Relaxed structures: P63mc BeO(11-20) on I41/a CaZnF4(101)

3 cells of BeO(11-20) on 2 of CaZnF4(101), with [1-10-1] along [11-1]; the film is strained by +3.8% and +0.2% in the plane and −0.8% along its normal. The learned potential PET-MAD placed the film on the substrate, for up to three pairs of terminations. DFT then relaxed up to 6 Å on each side of the interface, with the rest of the substrate held and the rest of the film rigid, and the same atoms of each slab alone.

The interface (72 Be, 16 Ca, 64 F, 72 O and 16 Zn atoms), relaxed in r2SCAN+rVV10:
240
Lattice="-2.6197 6.0564 0 -7.8591 -6.0564 0 0 0 48" pbc="T T F"
F -9.705 0.296 6.896
F -4.465 0.296 6.896
Zn -8.064 -4.359 7.693
F -4.173 -2.823 7.744
Zn -5.444 1.697 7.693
F -1.553 3.233 7.744
F -6.941 -2.785 7.961
F -4.322 3.272 7.961
Ca -8.368 -0.926 8.295
Ca -3.129 -0.926 8.295
F -7.032 0.829 8.423
F -1.793 0.829 8.423
F -7.005 -5.193 9.454
Ca -5.477 -3.398 9.546
F -4.385 0.863 9.454
Ca -2.857 2.659 9.546
F -6.735 -1.24 10.118
F -4.115 4.817 10.118
F -9.309 -1.706 10.343
F -4.07 -1.706 10.343
Zn -5.514 0.068 10.877
Zn -0.274 0.068 10.877
F -6.7 1.614 11.084
F -1.461 1.614 11.084
F -6.607 -3.398 11.543
F -3.988 2.659 11.543
Zn -7.952 -2.021 11.79
Zn -2.713 -2.02 11.79
F -9.524 0.074 12.369
F -4.285 0.074 12.369
F -6.904 -0.588 12.686
F -1.665 -0.588 12.686
Ca -7.859 1.524 13.083
Ca -2.62 1.524 13.083
F -9.208 -2.558 13.195
F -3.968 -2.558 13.195
F -6.511 -2.912 14.152
F -3.891 3.144 14.152
Ca -5.239 -0.938 14.264
Ca -2.62 5.118 14.264
F -6.194 1.173 14.661
F -0.955 1.173 14.661
F -8.814 0.512 14.978
F -3.575 0.512 14.978
Zn -7.859 -3.4 15.445
Zn -5.239 2.657 15.445
F -9.208 -2.086 15.874
F -3.968 -2.086 15.874
F -6.511 -1.118 16.197
F -3.891 4.938 16.197
Zn -7.859 0.195 16.626
Zn -2.62 0.195 16.626
F -6.904 -3.716 17.093
F -4.285 2.34 17.093
F -6.904 1.679 17.41
F -1.665 1.679 17.41
Ca -5.239 -2.266 17.807
Ca -2.62 3.79 17.807
F -9.208 -0.292 17.919
F -3.968 -0.292 17.919
F -6.511 -0.646 18.876
F -1.271 -0.646 18.876
Ca -7.859 -4.728 18.988
Ca -5.239 1.328 18.988
F -8.814 -2.617 19.385
F -3.575 -2.617 19.385
F -6.194 -3.278 19.702
F -3.575 2.778 19.702
Zn -7.828 -1.185 20.192
Zn -2.577 -1.175 20.206
F -9.224 0.085 20.576
F -3.878 0.258 20.619
F -6.591 1.19 20.828
F -1.261 1.042 20.933
Zn -2.637 2.31 21.314
Zn -5.353 -3.593 21.43
F -6.786 -1.528 21.749
F -4.367 4.643 21.973
F -4.313 -2.062 22.062
F -1.701 3.703 22.186
Ca -5.329 0.043 22.341
F -6.835 -4.085 22.541
Ca -10.375 -0.126 22.521
F -3.96 2.021 22.77
F -6.602 1.656 23.354
F -8.471 -0.529 23.532
Ca -2.923 -2.238 23.799
F -1.371 1.11 23.853
Ca -8.064 -2.876 24.064
F -3.994 -0.269 24.176
Zn -3.2 1.527 24.65
Zn -7.381 0.505 24.739
F -2.5 3.537 24.922
F -6.246 -4.26 25.216
F -6.784 -1.384 25.19
F -4.995 2.365 25.278
O -8.364 -2.993 26.495
O -4.429 -2.409 26.524
O -2.246 -0.997 26.473
O -6.725 1.034 26.536
O -2.702 1.601 26.527
Be -2.079 3.144 26.483
Be -7.73 -1.526 26.583
O -8.841 -0.377 26.565
Be -8.393 1.145 26.637
Be -6.005 2.447 26.569
Be -3.786 -1.057 26.721
Be -1.716 0.412 26.754
Be -7.847 -3.849 27.77
Be -5.489 -2.545 27.762
O -6.7 -1.39 27.827
Be -9.842 -0.552 27.768
O -4.429 -0.032 27.763
Be -6.117 0.136 27.768
O -0.596 0.629 27.804
Be -3.767 1.486 27.801
O -4.96 2.625 27.821
O -2.683 3.99 27.76
Be -4.309 4.15 27.754
O -6.214 -4.03 27.864
O -8.37 -3.057 29.15
O -2.238 -1.048 29.13
O -6.612 0.974 29.145
O -2.8 1.626 29.141
Be -2.155 3.171 29.133
O -4.538 -2.398 29.154
Be -7.683 -1.538 29.153
Be -3.903 -0.877 29.169
O -8.918 -0.385 29.162
Be -1.562 0.474 29.175
Be -8.281 1.154 29.166
Be -5.94 2.492 29.155
O -6.176 -4.071 30.491
Be -7.834 -3.89 30.475
Be -5.505 -2.551 30.475
O -6.731 -1.392 30.485
Be -9.866 -0.537 30.476
O -4.426 -0.034 30.473
Be -6.093 0.141 30.473
O -0.619 0.626 30.483
Be -3.758 1.489 30.478
O -4.984 2.644 30.482
O -2.685 3.998 30.469
Be -4.338 4.174 30.473
O -8.357 -3.065 31.811
O -4.55 -2.403 31.811
Be -7.693 -1.545 31.811
O -2.244 -1.046 31.811
Be -3.908 -0.872 31.811
O -8.916 -0.384 31.811
Be -1.58 0.474 31.811
O -6.611 0.972 31.811
Be -8.274 1.147 31.811
O -2.803 1.635 31.811
Be -5.946 2.492 31.811
Be -2.161 3.166 31.811
O -6.174 -4.075 33.145
Be -7.837 -3.9 33.145
Be -5.51 -2.555 33.145
O -6.733 -1.393 33.145
Be -9.876 -0.536 33.145
O -4.427 -0.037 33.145
Be -6.091 0.137 33.145
O -0.62 0.625 33.145
Be -3.763 1.483 33.145
O -4.986 2.644 33.145
O -2.681 4 33.145
Be -4.344 4.175 33.145
O -8.357 -3.065 34.479
O -4.55 -2.403 34.479
Be -7.693 -1.545 34.479
O -2.244 -1.046 34.479
Be -3.908 -0.872 34.479
O -8.916 -0.384 34.479
Be -1.58 0.474 34.479
O -6.611 0.972 34.479
Be -8.274 1.147 34.479
O -2.803 1.635 34.479
Be -5.946 2.492 34.479
Be -2.161 3.166 34.479
O -6.174 -4.075 35.813
Be -7.837 -3.9 35.813
Be -5.51 -2.555 35.813
O -6.733 -1.393 35.813
Be -9.876 -0.536 35.813
O -4.427 -0.037 35.813
Be -6.091 0.137 35.813
O -0.62 0.625 35.813
Be -3.763 1.483 35.813
O -4.986 2.644 35.813
O -2.681 4 35.813
Be -4.344 4.175 35.813
O -8.357 -3.065 37.148
O -4.55 -2.403 37.147
Be -7.693 -1.545 37.147
O -2.244 -1.046 37.148
Be -3.908 -0.872 37.148
O -8.916 -0.384 37.147
Be -1.58 0.474 37.147
O -6.611 0.972 37.148
Be -8.274 1.147 37.148
O -2.803 1.635 37.147
Be -5.946 2.492 37.147
Be -2.161 3.166 37.148
O -6.172 -4.077 38.469
Be -7.834 -3.905 38.454
Be -5.511 -2.555 38.455
O -6.738 -1.392 38.469
Be -9.877 -0.536 38.455
O -4.426 -0.04 38.469
Be -6.087 0.133 38.454
O -0.626 0.627 38.469
Be -3.764 1.482 38.455
O -4.992 2.645 38.469
O -2.679 3.998 38.469
Be -4.34 4.17 38.454
O -8.356 -3.067 39.833
O -4.545 -2.398 39.826
O -2.244 -1.049 39.833
O -8.911 -0.379 39.826
O -6.61 0.97 39.833
O -2.799 1.64 39.826
Be -7.703 -1.538 39.856
Be -3.887 -0.873 39.86
Be -1.591 0.481 39.856
Be -8.253 1.146 39.86
Be -5.957 2.5 39.856
Be -2.141 3.165 39.86
Be -7.712 -4.08 40.908
Be -5.716 -2.571 40.904
Be -10.082 -0.552 40.904
Be -5.966 -0.043 40.908
Be -3.969 1.467 40.904
Be -4.219 3.995 40.908
O -6.187 -4.01 41.083
O -6.681 -1.377 41.084
O -4.441 0.028 41.083
O -0.568 0.642 41.084
O -4.934 2.661 41.084
O -2.694 4.065 41.083

The strained slab of P63mc BeO(11-20) alone (72 Be and 72 O atoms), relaxed in r2SCAN+rVV10:
144
Lattice="-2.6197 6.0564 0 -7.8591 -6.0564 0 0 0 28" pbc="T T F"
O -8.381 -3.006 6.722
O -4.502 -2.394 6.724
O -2.268 -0.988 6.722
O -8.869 -0.376 6.724
O -6.634 1.031 6.722
O -2.756 1.643 6.724
Be -7.906 -1.569 6.894
Be -3.792 -1.058 6.893
Be -1.793 0.45 6.894
Be -8.158 0.961 6.893
Be -6.159 2.468 6.894
Be -2.046 2.979 6.893
Be -7.823 -3.903 7.939
Be -5.527 -2.55 7.945
Be -9.893 -0.531 7.945
Be -6.077 0.134 7.939
Be -3.78 1.487 7.945
Be -4.33 4.172 7.939
O -6.18 -4.083 7.973
O -6.737 -1.393 7.976
O -4.434 -0.045 7.973
O -0.624 0.625 7.976
O -4.99 2.644 7.976
O -2.687 3.992 7.973
O -8.36 -3.071 9.341
O -4.562 -2.407 9.341
O -2.248 -1.052 9.341
O -8.928 -0.389 9.341
O -6.614 0.966 9.341
O -2.815 1.63 9.341
Be -7.696 -1.547 9.353
Be -3.91 -0.878 9.354
Be -1.583 0.472 9.353
Be -8.276 1.141 9.354
Be -5.949 2.491 9.353
Be -2.163 3.16 9.354
O -6.182 -4.079 10.667
Be -7.84 -3.901 10.663
Be -5.511 -2.557 10.663
O -6.738 -1.397 10.667
Be -9.878 -0.538 10.664
O -4.436 -0.041 10.667
Be -6.094 0.136 10.663
O -0.625 0.621 10.667
Be -3.765 1.48 10.663
O -4.991 2.64 10.667
O -2.689 3.996 10.667
Be -4.348 4.174 10.663
O -8.362 -3.07 11.998
O -4.555 -2.407 11.998
Be -7.698 -1.55 11.998
O -2.25 -1.051 11.998
Be -3.913 -0.877 11.998
O -8.921 -0.389 11.998
Be -1.585 0.469 11.998
O -6.616 0.968 11.998
Be -8.279 1.142 11.998
O -2.809 1.63 11.998
Be -5.952 2.488 11.998
Be -2.167 3.161 11.998
O -6.179 -4.079 13.332
Be -7.843 -3.905 13.333
Be -5.515 -2.559 13.332
O -6.738 -1.398 13.332
Be -9.881 -0.541 13.332
O -4.433 -0.042 13.332
Be -6.096 0.133 13.333
O -0.625 0.621 13.332
Be -3.769 1.478 13.332
O -4.992 2.64 13.332
O -2.686 3.996 13.332
Be -4.35 4.17 13.333
O -8.362 -3.07 14.667
O -4.555 -2.407 14.666
Be -7.698 -1.55 14.666
O -2.25 -1.051 14.667
Be -3.913 -0.877 14.667
O -8.921 -0.389 14.666
Be -1.585 0.469 14.666
O -6.616 0.968 14.667
Be -8.279 1.142 14.667
O -2.809 1.63 14.666
Be -5.952 2.488 14.666
Be -2.167 3.161 14.667
O -6.179 -4.079 16.001
Be -7.843 -3.905 16.001
Be -5.515 -2.559 16
O -6.738 -1.398 16
Be -9.881 -0.541 16
O -4.433 -0.042 16.001
Be -6.096 0.133 16.001
O -0.625 0.621 16
Be -3.769 1.478 16
O -4.992 2.64 16
O -2.686 3.996 16.001
Be -4.35 4.17 16.001
O -8.362 -3.07 17.335
O -4.555 -2.407 17.334
Be -7.698 -1.55 17.334
O -2.25 -1.051 17.335
Be -3.913 -0.877 17.335
O -8.921 -0.389 17.334
Be -1.585 0.469 17.334
O -6.616 0.968 17.335
Be -8.279 1.142 17.335
O -2.809 1.63 17.334
Be -5.952 2.488 17.334
Be -2.167 3.161 17.335
Be -7.839 -3.909 18.642
Be -5.516 -2.56 18.642
Be -9.883 -0.541 18.642
Be -6.093 0.128 18.642
Be -3.77 1.478 18.642
Be -4.346 4.166 18.642
O -6.178 -4.082 18.657
O -6.744 -1.397 18.656
O -4.431 -0.045 18.657
O -0.631 0.622 18.656
O -4.997 2.641 18.656
O -2.685 3.993 18.657
O -8.362 -3.072 20.02
O -4.551 -2.403 20.013
Be -7.709 -1.542 20.043
O -2.249 -1.053 20.02
Be -3.893 -0.877 20.048
O -8.917 -0.384 20.013
Be -1.596 0.477 20.043
O -6.615 0.966 20.02
Be -8.259 1.141 20.048
O -2.804 1.635 20.013
Be -5.962 2.495 20.043
Be -2.146 3.16 20.048
Be -7.718 -4.085 21.096
Be -5.721 -2.575 21.091
Be -10.088 -0.557 21.091
Be -5.971 -0.048 21.096
Be -3.975 1.462 21.091
Be -4.225 3.99 21.096
O -6.193 -4.015 21.27
O -6.686 -1.381 21.271
O -4.446 0.023 21.27
O -0.574 0.637 21.271
O -4.94 2.656 21.271
O -2.7 4.06 21.27

The interface (72 Be, 16 Ca, 64 F, 72 O and 16 Zn atoms), relaxed in r2SCAN+rVV10:
240
Lattice="-2.6197 6.0564 0 -7.8591 -6.0564 0 0 0 48" pbc="T T F"
F -9.734 -1.059 6.958
F -4.494 -1.059 6.958
Ca -8.296 0.522 7.504
Ca -3.056 0.522 7.504
F -6.679 -3.491 7.693
F -4.059 2.566 7.693
F -6.733 2.09 7.888
F -1.494 2.09 7.888
Zn -5.397 -2.129 8.286
Zn -2.777 3.927 8.286
F -6.886 -0.798 8.596
F -1.647 -0.798 8.596
Zn -8.048 -4.041 9.342
F -9.402 0.466 9.349
F -4.162 0.466 9.349
Zn -5.428 2.015 9.342
F -4.29 -2.209 9.899
F -1.671 3.847 9.899
F -6.936 -2.844 10.386
F -4.316 3.213 10.386
F -6.647 1.248 10.692
F -1.407 1.248 10.692
Ca -7.887 -0.725 10.762
Ca -2.647 -0.725 10.762
Ca -5.242 -3.218 11.909
F -9.025 0.855 11.941
F -3.786 0.855 11.941
Ca -2.622 2.838 11.909
F -6.194 -1.093 12.302
F -3.575 4.963 12.302
F -8.814 -1.754 12.62
F -3.575 -1.754 12.62
Zn -7.859 -5.666 13.086
Zn -5.239 0.39 13.086
F -6.588 1.704 13.515
F -1.348 1.704 13.515
F -6.511 -3.384 13.838
F -3.891 2.672 13.838
Zn -7.859 -2.071 14.267
Zn -5.239 3.985 14.267
F -9.524 0.074 14.734
F -4.285 0.074 14.734
F -6.904 -0.588 15.051
F -1.665 -0.588 15.051
Ca -7.859 1.524 15.448
Ca -2.62 1.524 15.448
F -9.208 -2.558 15.56
F -3.968 -2.558 15.56
F -6.511 -2.912 16.518
F -3.891 3.144 16.518
Ca -5.239 -0.938 16.629
Ca -2.62 5.118 16.629
F -6.194 1.173 17.026
F -0.955 1.173 17.026
F -8.814 0.512 17.344
F -3.575 0.512 17.344
Zn -7.859 -3.4 17.81
Zn -5.239 2.657 17.81
F -9.208 -2.086 18.239
F -3.968 -2.086 18.239
F -6.511 -1.118 18.562
F -3.891 4.938 18.562
Zn -7.859 0.195 18.991
Zn -2.62 0.195 18.991
F -6.904 -3.716 19.458
F -4.285 2.34 19.458
F -6.904 1.679 19.775
F -1.665 1.679 19.775
Ca -5.231 -2.254 20.177
F -9.271 -0.25 20.234
Ca -2.62 3.787 20.158
F -3.962 -0.283 20.258
F -6.568 -0.597 21.19
Ca -7.842 -4.665 21.288
Ca -5.234 1.251 21.409
F -8.733 -2.558 21.535
F -1.058 -0.709 21.529
F -3.508 -2.699 21.665
F -6.139 -3.295 22.013
F -3.599 2.753 22.299
Zn -2.412 -1.512 22.648
Zn -7.851 -1.192 22.556
F -3.844 -0.223 22.928
F -8.929 0.485 22.985
F -1.255 1.357 23.225
F -6.328 1.273 23.514
Zn -5.479 -3.812 23.761
F -6.489 -1.479 23.813
F -9.301 -1.759 24.023
Zn -2.507 2.704 23.98
F -4.131 4.322 24.404
Ca -0.064 0.04 24.518
Ca -4.981 -0.257 24.79
F -4.633 -2.629 25.004
F -7.203 -3.957 25.056
F -3.201 1.273 25.127
Be -7.868 -3.228 26.368
Be -3.971 -2.667 26.449
O -1.634 2.829 26.401
O -7.23 -1.793 26.518
O -3.438 -1.153 26.512
O -1.166 0.18 26.479
O -7.788 0.803 26.483
Be -2.286 1.39 26.479
O -5.531 2.188 26.518
Be -1.903 -1.185 26.623
Be -8.196 -0.655 26.728
Be -6.323 0.965 26.872
Be -5.754 -4.33 27.718
O -7.359 -4.179 27.735
O -5.044 -2.835 27.744
Be -6.257 -1.699 27.749
O -9.416 -0.812 27.728
Be -0.163 0.372 27.744
Be -4.509 2.372 27.728
Be -2.176 3.688 27.662
O -3.855 3.896 27.714
Be -3.939 -0.304 27.782
O -5.603 -0.131 27.769
O -3.296 1.221 27.771
Be -7.878 -3.347 29.076
Be -4.088 -2.681 29.095
O -7.22 -1.814 29.121
Be -1.749 -1.331 29.111
O -3.415 -1.154 29.118
Be -8.453 -0.666 29.129
O -1.107 0.2 29.104
O -7.784 0.862 29.105
Be -2.337 1.372 29.099
O -5.474 2.22 29.121
O -1.674 2.891 29.082
Be -6.123 0.696 29.173
Be -5.692 -4.356 30.431
O -7.347 -4.181 30.427
O -5.04 -2.828 30.434
Be -6.267 -1.677 30.438
O -9.408 -0.809 30.434
Be -3.928 -0.322 30.442
O -5.592 -0.15 30.447
Be -0.156 0.357 30.431
O -3.289 1.212 30.438
Be -4.515 2.372 30.436
Be -2.188 3.71 30.419
O -3.847 3.892 30.428
Be -7.863 -3.349 31.768
Be -4.079 -2.676 31.767
O -7.222 -1.818 31.767
Be -1.751 -1.33 31.768
O -3.414 -1.155 31.768
Be -8.445 -0.657 31.767
O -1.109 0.201 31.767
Be -6.117 0.689 31.768
O -7.78 0.863 31.768
Be -2.332 1.362 31.767
O -5.475 2.219 31.767
O -1.668 2.882 31.768
Be -8.008 -5.704 33.101
Be -5.68 -4.358 33.102
O -7.344 -4.184 33.102
O -5.038 -2.828 33.101
Be -6.262 -1.666 33.101
O -9.405 -0.809 33.101
Be -3.934 -0.321 33.102
O -5.597 -0.146 33.102
O -3.292 1.21 33.101
Be -4.515 2.371 33.101
Be -2.187 3.717 33.102
O -3.851 3.891 33.102
Be -7.863 -3.349 34.436
Be -4.079 -2.676 34.435
O -7.222 -1.818 34.435
Be -1.751 -1.33 34.436
O -3.414 -1.155 34.436
Be -8.445 -0.657 34.435
O -1.109 0.201 34.435
Be -6.117 0.689 34.436
O -7.78 0.863 34.436
Be -2.332 1.362 34.435
O -5.475 2.219 34.435
O -1.668 2.882 34.436
Be -8.008 -5.704 35.77
Be -5.68 -4.358 35.77
O -7.344 -4.184 35.77
O -5.038 -2.828 35.77
Be -6.262 -1.666 35.77
O -9.405 -0.809 35.77
Be -3.934 -0.321 35.77
O -5.597 -0.146 35.77
O -3.292 1.21 35.77
Be -4.515 2.371 35.77
Be -2.187 3.717 35.77
O -3.851 3.891 35.77
Be -7.863 -3.349 37.104
Be -4.079 -2.676 37.104
O -7.222 -1.818 37.104
Be -1.751 -1.33 37.104
O -3.414 -1.155 37.104
Be -8.445 -0.657 37.104
O -1.109 0.201 37.104
Be -6.117 0.689 37.104
O -7.78 0.863 37.104
Be -2.332 1.362 37.104
O -5.475 2.219 37.104
O -1.668 2.882 37.104
Be -8.007 -5.703 38.411
Be -5.684 -4.354 38.411
O -7.346 -4.181 38.426
O -5.033 -2.829 38.426
Be -6.26 -1.666 38.411
O -9.399 -0.81 38.426
Be -3.938 -0.316 38.411
O -5.599 -0.143 38.426
O -3.286 1.209 38.426
Be -4.514 2.372 38.411
Be -2.191 3.721 38.411
O -3.853 3.894 38.426
Be -7.884 -3.348 39.817
Be -4.068 -2.683 39.813
O -7.226 -1.823 39.782
Be -1.771 -1.329 39.817
O -3.415 -1.154 39.79
Be -8.434 -0.665 39.813
O -1.113 0.196 39.782
Be -6.137 0.689 39.817
O -7.781 0.865 39.79
Be -2.321 1.354 39.813
O -5.479 2.215 39.782
O -1.668 2.884 39.79
Be -7.802 -5.688 40.861
Be -5.805 -4.178 40.865
Be -6.055 -1.65 40.861
Be -4.059 -0.14 40.865
Be -4.309 2.388 40.861
Be -2.312 3.897 40.865
O -7.33 -4.248 41.039
O -5.09 -2.844 41.04
O -9.457 -0.825 41.04
O -5.584 -0.211 41.039
O -3.344 1.193 41.04
O -3.837 3.827 41.039
